Relaxed structures from a DFT study of Al on Ga's site next to interstitial O in Ga2O3 (C2/m)

They can include metastable forms and reference structures, such as a clean host or a free molecule. Learned potentials proposed many of the starting structures, and made any amorphous part.

A periodic cell (AlGa67O103), relaxed in DD-r2SCAN (26.5% exact exchange):
171
Lattice="-3.3153 -4.5262 -11.2031 -1.3831 -12.0698 5.6015 -10.7797 6.0349 -5.6015" pbc="T T T"
Ga -13.404 1.513 -15.157
O -12.919 -4.531 -13.413
O -12.954 -1.491 -13.412
O -12.947 1.522 -13.396
Ga -10.081 -3.014 -12.876
Ga -10.081 -0.011 -12.855
O -9.097 -1.515 -12.567
O -9.133 -4.533 -12.54
Ga -13.318 -2.994 -12.287
Ga -13.292 -6.018 -12.227
Ga -13.298 0.016 -12.249
O -11.419 -2.982 -11.6
O -11.414 0.02 -11.57
O -11.424 -6.072 -11.466
O -5.346 -4.528 -11.548
O -13.517 -4.436 -10.956
O -13.465 -1.467 -10.869
O -13.391 -7.556 -10.798
O -7.407 -6.035 -10.835
O -7.389 -3.026 -10.832
Al -11.543 -7.691 -10.252
Ga -11.604 -4.388 -10.257
Ga -11.575 -10.62 -10.16
Ga -5.519 -6.029 -10.162
Ga -5.501 -3.015 -10.155
Ga -11.588 -1.433 -10.18
Ga -11.575 1.541 -10.175
O -9.709 -7.605 -9.892
O -9.686 -1.498 -9.853
O -3.616 -6.027 -9.843
O -9.747 -4.537 -9.811
O -9.678 1.519 -9.848
Ga -8.698 -9.086 -9.56
Ga -8.767 -6.069 -9.567
Ga -8.73 -3.027 -9.554
Ga -8.695 0.005 -9.56
O -11.86 -9.109 -9.057
O -11.934 -12.107 -9.009
O -5.86 -7.538 -9.026
O -5.849 -4.521 -9.009
O -11.948 -2.9 -9.047
O -5.837 -1.505 -9.009
O -11.926 0.05 -9.016
O -11.925 3.03 -9.009
O -12.494 -5.408 -8.936
O -11.762 -6.61 -8.78
O -8.234 -12.087 -7.785
O -8.23 -9.078 -7.801
O -8.295 -6.059 -7.804
O -8.263 -3.026 -7.796
O -8.257 -0.007 -7.794
Ga -5.389 -10.563 -7.257
Ga -11.469 -9.075 -7.278
Ga -5.399 -7.529 -7.268
Ga -11.506 -3.035 -7.289
Ga -11.468 -0.005 -7.256
Ga -5.391 -13.577 -7.245
Ga -5.393 -4.518 -7.25
Ga -5.404 -1.509 -7.242
Ga -11.475 3.016 -7.245
O -4.4 -12.073 -6.969
O -10.475 -10.579 -6.973
O -4.423 -9.037 -7.016
Ga -11.373 -6.102 -7.04
O -4.411 -6.025 -6.976
O -10.489 -4.533 -6.982
O -4.412 -3.013 -6.957
O -10.503 -1.527 -6.974
O -10.487 1.509 -6.966
O -10.492 4.527 -6.957
O -10.43 -7.638 -6.83
Ga -8.59 1.507 -6.652
Ga -8.589 -13.586 -6.626
Ga -8.58 -10.577 -6.633
Ga -8.552 -7.577 -6.635
Ga -8.589 -4.534 -6.646
Ga -2.515 -3.005 -6.632
Ga -8.612 -1.517 -6.642
O -6.716 -13.59 -5.952
O -6.703 -10.574 -5.958
O -12.794 -9.042 -5.972
O -6.712 -7.537 -5.965
O -6.728 -4.531 -5.968
O -6.735 -1.519 -5.952
O -6.725 1.505 -5.962
O -12.811 -6.035 -5.921
O -8.765 -0.006 -5.255
O -8.763 3.016 -5.253
O -8.745 -12.074 -5.24
O -8.723 -9.078 -5.227
O -8.762 -6.03 -5.241
O -2.677 -4.508 -5.249
O -8.767 -3.022 -5.242
O -2.682 -1.505 -5.225
Ga -6.86 -12.072 -4.558
Ga -6.885 -6.033 -4.569
Ga -6.899 -3.014 -4.559
Ga -6.9 -0.014 -4.564
Ga -6.886 2.995 -4.573
Ga -6.864 -9.064 -4.55
Ga -12.98 -7.531 -4.536
O -4.958 -12.073 -4.251
O -4.975 -9.049 -4.254
O -4.981 -15.077 -4.237
O -11.075 -7.528 -4.205
O -4.993 -6.027 -4.244
O -11.07 -4.53 -4.235
O -5.003 -3.018 -4.237
O -11.072 -1.51 -4.242
O -5.011 -0.01 -4.215
O -11.073 1.509 -4.244
Ga -3.967 -10.563 -3.954
Ga -10.077 -9.04 -3.965
Ga -4.001 -7.537 -3.963
Ga -4.005 -4.521 -3.96
Ga -10.086 -0.001 -3.961
Ga -10.094 3.024 -3.97
Ga -3.975 -13.577 -3.941
Ga -10.07 -6.029 -3.929
Ga -10.089 -3.016 -3.943
Ga -4.017 -1.513 -3.943
O -7.2 -10.57 -3.402
O -7.226 -7.54 -3.418
O -7.24 -4.527 -3.418
O -7.25 -1.514 -3.392
O -7.24 1.498 -3.422
O -3.575 -13.565 -2.169
O -9.631 -9.049 -2.196
O -3.568 -7.528 -2.193
O -9.618 -6.03 -2.173
O -3.561 -4.514 -2.195
O -9.639 -3.01 -2.173
O -3.56 -1.504 -2.181
O -3.565 1.496 -2.172
O -3.724 -10.513 -2.149
Ga -6.791 -7.524 -1.653
Ga -6.766 -4.518 -1.665
Ga -6.759 -10.554 -1.638
Ga -6.812 -1.51 -1.622
O -5.794 -6.024 -1.367
O -11.869 -4.525 -1.352
O -5.798 -3.005 -1.374
O -5.814 -12.078 -1.324
O -5.827 -9.023 -1.324
Ga -3.915 -12.052 -1.031
Ga -3.927 -9.023 -1.02
Ga -9.983 -7.549 -1.037
Ga -3.893 -6.024 -1.048
Ga -9.979 -4.527 -1.027
Ga -3.902 -3.013 -1.036
Ga -3.911 -0.006 -1.021
O -2.03 -9.066 -0.369
O -8.111 -7.54 -0.354
O -2.02 -6.036 -0.366
O -8.09 -4.502 -0.367
O -2.028 -3.012 -0.359
O -4.058 -4.533 0.349
O -4.067 -10.566 0.39
O -4.057 -7.549 0.359
O -10.139 -6.036 0.359
Ga -2.181 -7.544 1.027
Ga -2.189 -4.527 1.035
Ga -2.2 -10.554 1.056
O -6.379 -9.069 1.382
O -6.359 -6.073 1.352
Ga -5.397 -10.579 1.667
Ga -5.376 -7.572 1.658
O -2.537 -12.059 2.215
O -2.525 -9.045 2.195
O -2.528 -6.04 2.181
Ga -2.082 -12.068 3.973

A periodic cell (AlGa67O103, charge -2), relaxed in DD-r2SCAN (26.5% exact exchange):
171
Lattice="-3.3153 -4.5262 -11.2031 -1.3831 -12.0698 5.6015 -10.7797 6.0349 -5.6015" pbc="T T T"
Ga -13.353 1.509 -15.149
O -12.977 -4.499 -13.414
O -12.969 -1.496 -13.403
O -12.97 1.528 -13.359
Ga -10.052 -2.994 -12.877
Ga -10.084 0.044 -12.889
O -9.065 -4.503 -12.601
O -9.088 -1.476 -12.582
Ga -13.302 -3.01 -12.253
Ga -13.228 -6.031 -12.228
Ga -13.315 -0.003 -12.235
O -11.403 -5.893 -11.669
O -11.398 -2.95 -11.607
O -11.423 0.003 -11.579
O -5.306 -4.51 -11.527
O -13.441 -4.472 -10.86
O -13.463 -1.497 -10.855
O -13.363 -7.55 -10.833
O -7.387 -6.034 -10.809
O -7.301 -2.967 -10.831
Ga -11.488 -4.427 -10.292
Ga -11.559 -1.473 -10.182
Ga -11.593 1.517 -10.166
Ga -5.513 -6.027 -10.142
Ga -5.391 -2.985 -10.135
O -9.745 -7.564 -9.881
O -9.584 -4.443 -9.949
O -9.653 -1.487 -9.852
Ga -11.7 -7.572 -9.849
O -3.61 -6.014 -9.824
O -9.7 1.506 -9.818
Ga -8.811 -9.099 -9.574
Ga -8.797 -6.035 -9.567
Ga -8.63 -2.973 -9.552
Ga -8.68 0.021 -9.561
O -11.878 -12.071 -9.066
O -11.64 -9.346 -9.145
O -11.617 -5.809 -9.131
O -5.848 -7.546 -9.004
O -5.829 -4.505 -9.015
O -11.888 -2.967 -9.046
O -5.751 -1.497 -8.972
O -11.917 0.006 -9.014
O -11.941 3 -8.978
O -12.882 -7.565 -8.2
O -8.265 -12.06 -7.787
O -8.293 -9.076 -7.82
O -8.295 -6.052 -7.812
O -8.273 -3.045 -7.778
O -8.251 0.006 -7.794
Ga -11.684 -8.989 -7.35
Ga -11.682 -6.139 -7.337
Ga -11.458 -3.06 -7.276
Ga -11.467 -0.032 -7.252
Ga -5.324 -13.584 -7.225
Ga -5.378 -10.583 -7.245
Ga -5.423 -7.57 -7.24
Ga -5.491 -4.593 -7.238
Ga -5.157 -1.502 -7.232
Ga -11.498 2.999 -7.226
O -4.358 -12.067 -6.96
O -4.42 -9.058 -6.966
O -10.542 -7.566 -6.969
O -4.44 -6.066 -6.964
O -10.478 -1.534 -6.97
O -10.505 1.492 -6.952
O -10.556 -10.503 -6.925
O -10.575 -4.606 -6.935
O -10.505 4.502 -6.942
Ga -8.679 -7.564 -6.672
O -4.547 -3.164 -6.742
Ga -8.556 -1.52 -6.652
Ga -8.564 -13.56 -6.616
Ga -8.655 -10.552 -6.637
Ga -8.693 -4.567 -6.644
Ga -8.619 1.507 -6.64
Ga -2.636 -3.057 -6.53
O -6.707 -10.57 -5.961
O -6.764 -7.567 -5.973
O -6.809 -4.587 -5.956
O -6.682 -1.513 -5.978
O -6.772 1.55 -5.951
O -6.665 -13.558 -5.948
O -12.901 -9.076 -5.913
O -12.896 -6.029 -5.909
O -8.777 -3.024 -5.255
O -8.765 -0.005 -5.258
O -8.725 -12.064 -5.234
O -8.771 -9.069 -5.243
O -8.808 -6.072 -5.244
O -2.714 -4.57 -5.198
O -8.784 3.02 -5.245
O -2.726 -1.513 -5.1
Ga -6.789 -12.078 -4.551
Ga -6.888 -9.058 -4.59
Ga -6.936 -6.045 -4.574
Ga -6.897 -3.022 -4.604
Ga -6.882 -0.021 -4.597
Ga -6.899 2.997 -4.558
Ga -13.022 -7.548 -4.527
O -4.871 -15.049 -4.208
O -4.876 -12.105 -4.213
O -4.985 -9.056 -4.235
O -11.122 -7.558 -4.239
O -5.021 -6.049 -4.244
O -11.084 -4.515 -4.22
O -11.063 -1.511 -4.243
O -11.087 1.512 -4.246
O -5.032 -3.033 -4.134
O -5.018 -0.012 -4.139
Ga -3.969 -10.556 -3.953
Ga -10.113 -9.047 -3.97
Ga -4.008 -7.542 -3.961
Ga -10.139 -6.048 -3.968
Ga -10.09 0.007 -3.966
Ga -10.111 3.025 -3.958
Ga -4.045 -4.544 -3.916
Ga -10.077 -3.019 -3.944
Ga -4.054 -1.526 -3.846
Ga -3.781 -13.577 -3.713
O -7.199 -10.561 -3.425
O -7.244 -7.555 -3.422
O -7.253 -4.528 -3.432
O -7.245 -1.515 -3.44
O -7.242 1.493 -3.419
O -3.559 -10.582 -2.166
O -9.651 -9.06 -2.202
O -3.537 -7.542 -2.201
O -9.687 -6.069 -2.211
O -3.54 -4.52 -2.167
O -9.617 -3.026 -2.189
O -3.524 1.521 -2.161
O -3.532 -1.506 -2.115
O -4.4 -13.577 -1.964
Ga -6.763 -7.506 -1.668
Ga -6.778 -4.514 -1.675
Ga -6.761 -1.483 -1.686
Ga -6.844 -10.479 -1.649
O -5.788 -9.012 -1.372
O -5.75 -6.017 -1.437
O -5.795 -3.005 -1.37
O -11.827 -4.538 -1.333
O -5.918 -11.913 -1.141
Ga -3.886 -9.047 -1.043
Ga -9.989 -7.553 -1.041
Ga -3.886 -6.035 -1.031
Ga -9.913 -4.541 -1.019
Ga -3.915 -3.02 -0.988
Ga -3.876 0.021 -0.985
Ga -4.009 -12.032 -0.929
O -2.016 -9.054 -0.367
O -8.091 -7.555 -0.38
O -2.019 -6.04 -0.357
O -8.088 -4.72 -0.44
O -2.032 -3.024 -0.325
O -4.074 -10.527 0.406
O -4.035 -7.565 0.354
O -10.091 -6.092 0.372
O -4.086 -4.536 0.379
Al -8.193 -6.135 0.907
Ga -2.19 -10.563 1.049
Ga -2.171 -7.559 1.034
Ga -2.213 -4.532 1.056
O -6.338 -6.138 1.226
O -6.374 -9.087 1.364
Ga -5.363 -7.593 1.645
Ga -5.399 -10.583 1.69
O -2.522 -12.056 2.233
O -2.502 -9.049 2.215
O -2.518 -6.052 2.194
Ga -2.05 -12.069 3.982

A periodic cell (AlGa67O103, charge +1, net moment 1 μB), relaxed in r2SCAN:
171
Lattice="-3.3555 -4.5596 -11.2827 -1.3864 -12.1589 5.6413 -10.8701 6.0794 -5.6413" pbc="T T T"
Ga -13.522 1.505 -15.27
O -13.043 -4.581 -13.467
O -13.057 -1.517 -13.503
O -13.048 1.526 -13.498
Ga -10.155 -3.028 -12.978
Ga -10.174 0.014 -12.949
O -9.187 -1.508 -12.657
O -9.221 -4.567 -12.62
Ga -13.416 -3.026 -12.359
Ga -13.425 -6.098 -12.315
Ga -13.399 0.005 -12.344
O -11.514 -3.014 -11.689
O -5.413 -4.57 -11.626
O -11.515 0.013 -11.646
O -11.517 -6.148 -11.521
O -13.551 -7.653 -10.929
O -7.472 -6.094 -10.913
O -13.548 -4.585 -10.899
O -7.457 -3.044 -10.92
O -13.564 -1.52 -10.936
Al -11.66 -7.787 -10.419
Ga -11.641 -4.421 -10.365
Ga -11.677 1.543 -10.252
Ga -11.678 -10.715 -10.244
Ga -5.57 -6.086 -10.227
Ga -5.572 -3.048 -10.228
Ga -11.683 -1.458 -10.232
O -9.867 -7.606 -9.911
O -3.653 -6.087 -9.914
O -9.794 -4.555 -9.882
O -9.773 -1.508 -9.913
O -9.773 1.53 -9.918
Ga -8.814 -9.119 -9.633
Ga -8.817 -6.101 -9.627
Ga -8.781 -3.028 -9.611
Ga -8.778 0.011 -9.618
O -11.983 -9.172 -9.162
O -12.046 -12.195 -9.075
O -5.909 -7.606 -9.073
O -5.919 -4.567 -9.071
O -12.013 -2.985 -9.099
O -5.904 -1.521 -9.079
O -12.044 0.038 -9.077
O -12.04 3.043 -9.076
O -12.271 -6.852 -8.874
O -12.063 -5.548 -8.713
O -8.324 -9.116 -7.867
O -8.337 -6.077 -7.857
O -8.316 -12.157 -7.847
O -8.286 -3.014 -7.848
O -8.31 0.007 -7.845
Ga -11.59 -9.091 -7.366
Ga -5.451 -13.679 -7.296
Ga -5.449 -10.645 -7.308
Ga -5.422 -7.603 -7.308
Ga -5.423 -4.565 -7.309
Ga -11.577 -3.001 -7.317
Ga -5.45 -1.524 -7.302
Ga -11.572 0.021 -7.303
Ga -11.577 3.043 -7.297
O -4.451 -12.163 -7.01
O -10.588 -10.61 -7.039
O -4.444 -9.132 -7.015
O -10.542 -7.595 -7.009
O -4.434 -6.083 -7.019
O -4.453 -3.04 -7.011
O -10.575 -1.495 -7.019
O -10.576 1.532 -7.012
O -10.581 4.561 -7.024
O -10.498 -4.461 -6.944
Ga -11.388 -6.016 -6.847
Ga -8.668 -13.676 -6.687
Ga -8.676 -10.634 -6.697
Ga -8.625 -7.609 -6.695
Ga -8.593 -4.532 -6.694
Ga -2.545 -3.04 -6.686
Ga -8.667 -1.506 -6.678
Ga -8.667 1.524 -6.695
O -6.785 -13.685 -5.998
O -6.781 -10.636 -6.006
O -12.903 -9.089 -6.027
O -6.763 -7.597 -6.008
O -6.758 -4.569 -6.003
O -6.775 -1.518 -5.984
O -6.783 1.521 -6.003
O -12.933 -6.074 -5.922
O -8.836 -12.153 -5.287
O -8.825 -9.117 -5.291
O -8.836 -6.08 -5.29
O -2.697 -4.548 -5.291
O -8.81 -3.026 -5.269
O -2.716 -1.514 -5.276
O -8.834 -0.003 -5.276
O -8.836 3.035 -5.293
Ga -6.949 -12.162 -4.599
Ga -6.942 -9.126 -4.596
Ga -13.1 -7.595 -4.555
Ga -6.927 -6.087 -4.603
Ga -6.941 -3.03 -4.578
Ga -6.95 -0.012 -4.591
Ga -6.94 3.018 -4.604
O -5.042 -15.221 -4.285
O -5.027 -12.167 -4.292
O -5.028 -9.115 -4.278
O -11.163 -7.576 -4.286
O -5.021 -6.081 -4.27
O -11.163 -4.585 -4.267
O -5.036 -3.045 -4.256
O -11.161 -1.532 -4.263
O -5.046 -0.004 -4.25
O -11.162 1.504 -4.253
Ga -4.061 -13.702 -4.002
Ga -4.058 -10.638 -3.981
Ga -10.171 -9.107 -3.995
Ga -4.027 -7.6 -3.983
Ga -4.029 -4.56 -3.981
Ga -10.166 -3.052 -3.987
Ga -4.052 -1.522 -3.968
Ga -10.164 -0.014 -3.966
Ga -10.175 3.031 -3.993
Ga -10.131 -6.084 -3.943
O -7.301 -4.57 -3.453
O -7.287 -10.642 -3.442
O -7.295 -7.601 -3.446
O -7.305 -1.522 -3.404
O -7.302 1.511 -3.446
O -3.645 -13.675 -2.211
O -3.598 -10.653 -2.204
O -9.704 -9.114 -2.22
O -3.558 -7.607 -2.21
O -9.678 -6.092 -2.188
O -3.579 -4.56 -2.203
O -9.706 -3.047 -2.204
O -3.588 -1.523 -2.194
O -3.596 1.513 -2.196
Ga -6.837 -10.637 -1.665
Ga -6.826 -7.609 -1.673
Ga -6.802 -4.577 -1.699
Ga -6.849 -1.532 -1.629
O -5.857 -12.158 -1.364
O -5.833 -9.124 -1.381
O -5.827 -6.093 -1.388
O -11.975 -4.565 -1.385
O -5.847 -3.046 -1.361
Ga -3.921 -6.086 -1.051
Ga -10.077 -4.582 -1.064
Ga -3.961 -12.16 -1.038
Ga -3.925 -9.121 -1.046
Ga -10.061 -7.617 -1.043
Ga -3.93 -3.046 -1.041
Ga -3.94 -0.006 -1.037
O -2.031 -9.135 -0.362
O -8.16 -7.614 -0.363
O -2.039 -6.075 -0.358
O -8.15 -4.558 -0.405
O -2.043 -3.042 -0.353
O -10.216 -6.095 0.347
O -4.1 -10.641 0.365
O -4.082 -7.608 0.351
O -4.107 -4.555 0.362
Ga -2.197 -7.598 1.04
Ga -2.236 -10.633 1.101
Ga -2.209 -4.564 1.052
O -6.413 -6.101 1.349
O -6.419 -9.123 1.375
Ga -5.438 -10.645 1.668
Ga -5.413 -7.609 1.659
O -2.59 -12.158 2.241
O -2.563 -9.109 2.214
O -2.556 -6.086 2.203
Ga -2.107 -12.165 4.006

A periodic cell (AlGa67O103), relaxed in r2SCAN:
171
Lattice="-3.3555 -4.5596 -11.2827 -1.3864 -12.1589 5.6413 -10.8701 6.0794 -5.6413" pbc="T T T"
Ga -13.528 1.523 -15.263
O -13.027 -4.565 -13.507
O -13.062 -1.502 -13.507
O -13.055 1.533 -13.491
Ga -10.176 -3.037 -12.969
Ga -10.176 -0.01 -12.948
O -9.185 -1.526 -12.658
O -9.22 -4.566 -12.631
Ga -13.437 -3.017 -12.375
Ga -13.411 -6.064 -12.315
Ga -13.416 0.015 -12.338
O -11.522 -3.004 -11.679
O -11.517 0.02 -11.65
O -5.402 -4.562 -11.627
O -11.525 -6.123 -11.543
O -13.636 -4.472 -11.035
O -13.506 -7.61 -10.875
O -7.478 -6.08 -10.915
O -7.461 -3.049 -10.911
O -13.584 -1.479 -10.949
Al -11.644 -7.746 -10.329
Ga -11.707 -4.423 -10.326
Ga -11.69 -1.444 -10.25
Ga -11.677 -10.698 -10.23
Ga -5.574 -6.074 -10.233
Ga -5.557 -3.038 -10.226
Ga -11.677 1.553 -10.247
O -9.798 -7.662 -9.963
O -3.656 -6.073 -9.911
O -9.834 -4.571 -9.879
O -9.774 -1.51 -9.921
O -9.765 1.53 -9.916
Ga -8.777 -9.154 -9.626
Ga -8.848 -6.115 -9.633
Ga -8.809 -3.049 -9.62
Ga -8.775 0.005 -9.625
O -12.047 -12.196 -9.074
O -11.967 -9.173 -9.125
O -5.926 -7.594 -9.09
O -5.915 -4.555 -9.074
O -12.061 -2.92 -9.11
O -5.904 -1.517 -9.074
O -12.039 0.051 -9.081
O -12.039 3.052 -9.074
O -12.607 -5.436 -8.983
O -11.854 -6.668 -8.841
O -8.296 -9.145 -7.856
O -8.361 -6.104 -7.86
O -8.327 -3.047 -7.851
O -8.299 -12.177 -7.84
O -8.321 -0.007 -7.849
Ga -5.443 -13.678 -7.299
Ga -5.44 -10.641 -7.312
Ga -11.567 -9.141 -7.334
Ga -5.45 -7.585 -7.322
Ga -5.444 -4.552 -7.304
Ga -11.604 -3.056 -7.342
Ga -5.455 -1.521 -7.296
Ga -11.566 -0.004 -7.31
Ga -11.573 3.039 -7.3
O -4.466 -9.105 -7.067
Ga -11.469 -6.142 -7.091
O -4.444 -12.162 -7.021
O -10.566 -10.656 -7.026
O -4.454 -6.07 -7.028
O -10.576 -4.563 -7.032
O -4.456 -3.036 -7.01
O -10.593 -1.537 -7.026
O -10.577 1.52 -7.018
O -10.582 4.561 -7.008
O -10.52 -7.693 -6.877
Ga -8.665 -13.686 -6.674
Ga -8.656 -10.655 -6.682
Ga -8.627 -7.633 -6.683
Ga -8.663 -4.567 -6.695
Ga -2.543 -3.027 -6.681
Ga -8.687 -1.527 -6.69
Ga -8.665 1.518 -6.7
O -6.775 -13.691 -5.992
O -6.763 -10.651 -5.998
O -12.9 -9.108 -6.013
O -6.771 -7.594 -6.005
O -12.917 -6.078 -5.961
O -6.787 -4.565 -6.009
O -6.794 -1.53 -5.992
O -6.784 1.516 -6.002
O -8.82 -12.163 -5.28
O -8.798 -9.145 -5.266
O -8.836 -6.075 -5.281
O -2.705 -4.541 -5.289
O -8.842 -3.044 -5.281
O -2.71 -1.515 -5.266
O -8.84 -0.005 -5.294
O -8.838 3.038 -5.293
Ga -6.919 -12.161 -4.589
Ga -6.923 -9.131 -4.581
Ga -13.085 -7.586 -4.568
Ga -6.943 -6.077 -4.6
Ga -6.958 -3.036 -4.59
Ga -6.959 -0.013 -4.595
Ga -6.945 3.017 -4.604
O -5.025 -15.189 -4.265
O -5.003 -12.163 -4.28
O -5.019 -9.116 -4.283
O -5.037 -6.072 -4.272
O -11.162 -4.563 -4.263
O -5.047 -3.04 -4.266
O -11.162 -1.522 -4.27
O -11.163 1.52 -4.272
O -11.167 -7.584 -4.23
O -5.055 -0.01 -4.241
Ga -4.012 -13.678 -3.968
Ga -4.005 -10.642 -3.981
Ga -10.159 -9.107 -3.99
Ga -4.037 -7.593 -3.989
Ga -10.153 -6.073 -3.956
Ga -4.041 -4.554 -3.986
Ga -10.172 -3.039 -3.97
Ga -4.053 -1.524 -3.969
Ga -10.169 -0.002 -3.987
Ga -10.177 3.046 -3.996
O -7.269 -10.648 -3.427
O -7.296 -7.595 -3.443
O -7.31 -4.56 -3.443
O -7.319 -1.524 -3.417
O -7.31 1.509 -3.446
O -3.597 -13.665 -2.184
O -3.755 -10.59 -2.164
O -9.698 -9.115 -2.211
O -3.59 -7.584 -2.208
O -9.686 -6.075 -2.189
O -3.582 -4.547 -2.211
O -9.708 -3.033 -2.188
O -3.581 -1.516 -2.196
O -3.586 1.507 -2.186
Ga -6.813 -10.632 -1.653
Ga -6.846 -7.579 -1.668
Ga -6.82 -4.551 -1.681
Ga -6.867 -1.521 -1.636
O -5.841 -6.069 -1.379
O -11.962 -4.558 -1.364
O -5.843 -3.027 -1.388
O -5.862 -12.168 -1.335
O -5.875 -9.088 -1.335
Ga -3.925 -6.069 -1.057
Ga -3.948 -12.142 -1.039
Ga -3.961 -9.089 -1.027
Ga -10.062 -7.604 -1.046
Ga -10.058 -4.561 -1.037
Ga -3.934 -3.035 -1.045
Ga -3.943 -0.006 -1.03
O -2.046 -9.133 -0.369
O -8.174 -7.596 -0.354
O -2.035 -6.08 -0.367
O -8.152 -4.534 -0.369
O -2.044 -3.035 -0.36
O -4.089 -4.567 0.349
O -4.099 -10.644 0.39
O -4.088 -7.604 0.36
O -10.217 -6.08 0.359
Ga -2.196 -7.6 1.035
Ga -2.204 -4.561 1.043
Ga -2.216 -10.632 1.065
O -6.426 -9.137 1.394
O -6.406 -6.118 1.363
Ga -5.436 -10.657 1.682
Ga -5.415 -7.628 1.673
O -2.563 -12.148 2.231
O -2.551 -9.112 2.209
O -2.553 -6.085 2.196
Ga -2.093 -12.157 3.999

A periodic cell (AlGa67O103, charge -2), relaxed in r2SCAN:
171
Lattice="-3.3555 -4.5596 -11.2827 -1.3864 -12.1589 5.6413 -10.8701 6.0794 -5.6413" pbc="T T T"
Ga -13.55 -1.512 -15.267
Ga -13.476 1.521 -15.255
O -13.084 -4.532 -13.509
O -13.076 -1.508 -13.498
O -13.077 1.538 -13.454
Ga -10.145 -3.018 -12.972
Ga -10.177 0.043 -12.983
O -9.152 -4.538 -12.692
O -9.175 -1.488 -12.674
Ga -13.346 -6.075 -12.316
Ga -13.421 -3.033 -12.342
Ga -13.433 -0.004 -12.324
O -11.505 -5.946 -11.747
O -11.5 -2.973 -11.688
O -11.525 0.003 -11.658
O -5.362 -4.543 -11.607
O -13.484 -7.606 -10.912
O -7.459 -6.079 -10.888
O -13.558 -4.508 -10.94
O -7.372 -2.989 -10.91
O -13.582 -1.509 -10.934
Ga -11.588 -4.459 -10.364
Ga -11.662 -1.484 -10.252
Ga -5.568 -6.072 -10.213
Ga -5.446 -3.008 -10.207
Ga -11.695 1.528 -10.236
O -9.829 -7.621 -9.952
O -9.669 -4.475 -10.018
Ga -11.8 -7.628 -9.924
O -3.651 -6.058 -9.892
O -9.74 -1.498 -9.92
O -9.788 1.517 -9.884
Ga -8.891 -9.168 -9.639
Ga -8.878 -6.079 -9.632
Ga -8.708 -2.994 -9.617
Ga -8.759 0.021 -9.627
O -11.741 -9.414 -9.212
O -11.715 -5.853 -9.198
O -11.985 -12.156 -9.133
O -5.915 -7.602 -9.068
O -5.896 -4.539 -9.08
O -12.001 -2.99 -9.111
O -12.03 0.007 -9.078
O -5.817 -1.508 -9.037
O -12.054 3.022 -9.042
O -12.991 -7.619 -8.254
O -8.359 -9.144 -7.875
O -8.361 -6.096 -7.867
O -8.33 -12.15 -7.843
O -8.337 -3.066 -7.832
O -8.315 0.007 -7.849
Ga -11.785 -9.056 -7.404
Ga -11.782 -6.183 -7.39
Ga -5.374 -13.684 -7.28
Ga -5.429 -10.662 -7.299
Ga -5.475 -7.626 -7.294
Ga -5.542 -4.629 -7.292
Ga -11.555 -3.081 -7.331
Ga -5.205 -1.513 -7.288
Ga -11.565 -0.031 -7.305
Ga -11.596 3.022 -7.278
O -4.4 -12.156 -7.012
O -10.648 -10.58 -6.975
O -4.463 -9.126 -7.018
O -10.634 -7.622 -7.018
O -4.482 -6.112 -7.017
O -10.666 -4.639 -6.986
O -10.567 -1.544 -7.022
O -10.595 1.504 -7.003
O -10.595 4.536 -6.993
O -4.594 -3.189 -6.788
Ga -8.639 -13.661 -6.665
Ga -8.732 -10.631 -6.686
Ga -8.758 -7.62 -6.72
Ga -8.77 -4.6 -6.692
Ga -8.63 -1.53 -6.701
Ga -8.694 1.519 -6.688
Ga -2.666 -3.081 -6.576
O -6.724 -13.658 -5.989
O -6.767 -10.649 -6.001
O -13.008 -9.143 -5.952
O -6.824 -7.622 -6.014
O -6.869 -4.621 -5.997
O -6.74 -1.524 -6.019
O -6.831 1.562 -5.992
O -13.003 -6.073 -5.947
O -8.8 -12.154 -5.274
O -8.847 -9.135 -5.282
O -8.885 -6.117 -5.283
O -8.853 -3.046 -5.295
O -8.84 -0.005 -5.298
O -8.858 3.044 -5.284
O -2.743 -4.605 -5.237
O -2.754 -1.524 -5.139
Ga -6.847 -12.166 -4.583
Ga -6.947 -9.124 -4.622
Ga -13.128 -7.603 -4.557
Ga -6.996 -6.09 -4.606
Ga -6.956 -3.043 -4.636
Ga -6.94 -0.022 -4.629
Ga -6.958 3.019 -4.587
O -5.029 -9.122 -4.263
O -11.214 -7.613 -4.265
O -5.066 -6.094 -4.274
O -11.153 -1.522 -4.271
O -11.178 1.523 -4.273
O -4.914 -15.161 -4.236
O -4.919 -12.194 -4.242
O -11.175 -4.548 -4.247
O -5.077 -3.055 -4.159
O -5.062 -0.012 -4.165
Ga -4.005 -10.634 -3.98
Ga -10.196 -9.114 -3.995
Ga -4.044 -7.597 -3.987
Ga -10.222 -6.093 -3.992
Ga -10.159 -3.041 -3.969
Ga -10.173 0.007 -3.992
Ga -4.082 -4.578 -3.941
Ga -4.089 -1.538 -3.871
Ga -3.815 -13.677 -3.74
O -7.269 -10.638 -3.45
O -7.323 -4.56 -3.458
O -7.316 -1.526 -3.465
O -7.315 -7.611 -3.447
O -7.311 1.504 -3.444
O -3.579 -10.66 -2.181
O -9.718 -9.127 -2.216
O -3.558 -7.597 -2.217
O -9.755 -6.114 -2.226
O -3.561 -4.553 -2.182
O -9.685 -3.048 -2.203
O -3.546 1.531 -2.176
O -3.552 -1.518 -2.129
O -4.441 -13.677 -1.979
Ga -6.899 -10.555 -1.663
Ga -6.817 -7.561 -1.683
Ga -6.835 -4.547 -1.689
Ga -6.817 -1.496 -1.7
O -5.797 -6.06 -1.451
O -5.834 -9.078 -1.384
O -5.842 -3.028 -1.381
O -11.919 -4.572 -1.344
O -5.967 -12 -1.149
Ga -3.917 -9.113 -1.053
Ga -10.067 -7.608 -1.049
Ga -3.918 -6.079 -1.04
Ga -9.99 -4.575 -1.027
Ga -3.947 -3.043 -0.996
Ga -3.908 0.02 -0.993
Ga -4.042 -12.12 -0.936
O -2.031 -9.121 -0.368
O -8.152 -7.607 -0.38
O -2.034 -6.085 -0.356
O -8.149 -4.752 -0.438
O -2.048 -3.047 -0.324
O -4.106 -10.604 0.406
O -4.066 -7.621 0.353
O -10.164 -6.135 0.375
O -4.117 -4.571 0.379
Al -8.253 -6.18 0.914
Ga -2.185 -7.614 1.042
Ga -2.205 -10.64 1.058
Ga -2.228 -4.565 1.065
O -6.386 -6.184 1.234
O -6.421 -9.154 1.374
Ga -5.439 -10.661 1.705
Ga -5.403 -7.65 1.658
O -2.548 -12.145 2.249
O -2.528 -9.115 2.23
O -2.544 -6.097 2.209
Ga -2.061 -12.157 4.009
